Relaxed structures: Cu(001) on Sb2O3(100) (valentinite structure)

The metal film is strained to fit the substrate, and the learned potential PET-MAD placed it. DFT then relaxed the substrate's upper half and the film's two nearest planes, with the rest of the film rigid.

The substrate's slab alone (48 O and 32 Sb atoms), relaxed in r2SCAN+rVV10:
80
Lattice="0 -10.7791 0 12.3666 -5.3895 0 0 0 27.903" pbc="T T F"
Sb 4.561 -12.497 5.5
Sb 1.617 -9.803 5.501
Sb 4.561 -7.107 5.5
Sb 1.617 -4.413 5.501
O 5.505 -8.781 6.046
O 0.673 -6.086 6.047
O 5.505 -3.391 6.046
O 0.673 -0.697 6.047
O 3.236 -10.612 6.309
O 2.942 -7.917 6.309
O 3.236 -5.222 6.309
O 2.942 -2.528 6.309
O 5.448 -11.584 7.04
O 0.732 -8.891 7.042
O 5.448 -6.195 7.04
O 0.732 -3.501 7.042
Sb 4.716 -9.78 7.525
Sb 1.462 -7.085 7.527
Sb 4.716 -4.391 7.525
Sb 1.462 -1.696 7.527
Sb 10.789 -14.452 7.853
Sb 7.758 -11.757 7.855
Sb 10.789 -9.063 7.853
Sb 7.758 -6.367 7.855
O 11.65 -12.68 8.399
O 6.896 -9.985 8.401
O 11.65 -7.29 8.399
O 6.896 -4.596 8.401
O 9.285 -13.576 8.913
O 9.261 -10.881 8.916
O 9.285 -8.186 8.913
O 9.261 -5.492 8.916
O 11.642 -15.383 9.392
O 6.905 -12.688 9.393
O 11.642 -9.993 9.392
O 6.905 -7.298 9.393
Sb 10.791 -11.743 9.948
Sb 7.759 -9.048 9.948
Sb 10.791 -6.353 9.948
Sb 7.759 -3.658 9.948
Sb 4.562 -12.509 10.38
Sb 1.619 -9.812 10.378
Sb 4.562 -7.12 10.38
Sb 1.619 -4.423 10.378
O 5.448 -8.861 10.925
O 0.732 -6.166 10.921
O 5.448 -3.472 10.925
O 0.732 -0.776 10.921
O 3.137 -10.684 11.398
O 3.041 -7.989 11.396
O 3.137 -5.295 11.398
O 3.041 -2.6 11.396
O 5.468 -11.59 11.922
O 0.71 -8.893 11.918
O 5.468 -6.2 11.922
O 0.71 -3.503 11.918
Sb 4.641 -9.808 12.475
Sb 1.541 -7.111 12.472
Sb 4.641 -4.418 12.475
Sb 1.541 -1.721 12.472
Sb 10.906 -14.491 12.742
Sb 7.639 -11.798 12.743
Sb 10.906 -9.101 12.742
Sb 7.639 -6.408 12.743
O 11.627 -12.68 13.235
O 6.917 -9.988 13.238
O 11.627 -7.291 13.235
O 6.917 -4.598 13.238
O 9.427 -13.655 13.966
O 9.117 -10.96 13.968
O 9.427 -8.265 13.966
O 9.117 -5.57 13.968
O 11.682 -15.493 14.227
O 6.863 -12.8 14.229
O 11.682 -10.104 14.227
O 6.863 -7.411 14.229
Sb 10.733 -11.772 14.777
Sb 7.813 -9.079 14.778
Sb 10.733 -6.383 14.777
Sb 7.813 -3.689 14.778

The strained film alone (84 Cu atoms), relaxed in r2SCAN+rVV10:
84
Lattice="0 -10.7791 0 12.3666 -5.3895 0 0 0 27.903" pbc="T T F"
Cu 10.633 -14.201 16.968
Cu 5.333 -12.404 16.968
Cu 8.866 -12.404 16.968
Cu 0.033 -10.608 16.968
Cu 3.566 -10.608 16.968
Cu 7.1 -10.608 16.968
Cu 10.633 -10.608 16.968
Cu 1.8 -8.811 16.968
Cu 5.333 -8.811 16.968
Cu 8.866 -8.811 16.968
Cu 0.033 -7.015 16.968
Cu 3.566 -7.015 16.968
Cu 7.1 -7.015 16.968
Cu 10.633 -7.015 16.968
Cu 1.8 -5.218 16.968
Cu 5.333 -5.218 16.968
Cu 8.866 -5.218 16.968
Cu 0.033 -3.422 16.968
Cu 3.566 -3.422 16.968
Cu 7.1 -3.422 16.968
Cu 1.8 -1.625 16.968
Cu 8.867 -14.2 18.707
Cu 7.1 -12.403 18.707
Cu 10.634 -12.403 18.707
Cu 1.8 -10.607 18.707
Cu 5.334 -10.607 18.707
Cu 8.867 -10.607 18.707
Cu 0.034 -8.81 18.707
Cu 3.567 -8.81 18.707
Cu 7.1 -8.81 18.707
Cu 10.634 -8.81 18.707
Cu 1.8 -7.014 18.707
Cu 5.334 -7.014 18.707
Cu 8.867 -7.014 18.707
Cu 0.034 -5.217 18.707
Cu 3.567 -5.217 18.707
Cu 7.1 -5.217 18.707
Cu 10.634 -5.217 18.707
Cu 1.8 -3.421 18.707
Cu 5.334 -3.421 18.707
Cu 0.034 -1.624 18.707
Cu 3.567 -1.624 18.707
Cu 10.634 -14.198 20.523
Cu 5.334 -12.402 20.523
Cu 8.867 -12.402 20.523
Cu 0.034 -10.606 20.523
Cu 3.567 -10.606 20.523
Cu 7.101 -10.606 20.523
Cu 10.634 -10.606 20.523
Cu 1.8 -8.809 20.523
Cu 5.334 -8.809 20.523
Cu 8.867 -8.809 20.523
Cu 0.034 -7.012 20.523
Cu 3.567 -7.012 20.523
Cu 7.101 -7.012 20.523
Cu 10.634 -7.012 20.523
Cu 1.8 -5.216 20.523
Cu 5.334 -5.216 20.523
Cu 8.867 -5.216 20.523
Cu 0.034 -3.419 20.523
Cu 3.567 -3.419 20.523
Cu 7.101 -3.419 20.523
Cu 1.8 -1.623 20.523
Cu 8.867 -14.198 22.304
Cu 7.101 -12.402 22.304
Cu 10.634 -12.402 22.304
Cu 1.8 -10.605 22.304
Cu 5.334 -10.605 22.304
Cu 8.867 -10.605 22.304
Cu 0.034 -8.809 22.304
Cu 3.567 -8.809 22.304
Cu 7.101 -8.809 22.304
Cu 10.634 -8.809 22.304
Cu 1.8 -7.012 22.304
Cu 5.334 -7.012 22.304
Cu 8.867 -7.012 22.304
Cu 0.034 -5.216 22.304
Cu 3.567 -5.216 22.304
Cu 7.101 -5.216 22.304
Cu 10.634 -5.216 22.304
Cu 1.8 -3.419 22.304
Cu 5.334 -3.419 22.304
Cu 0.034 -1.623 22.304
Cu 3.567 -1.623 22.304
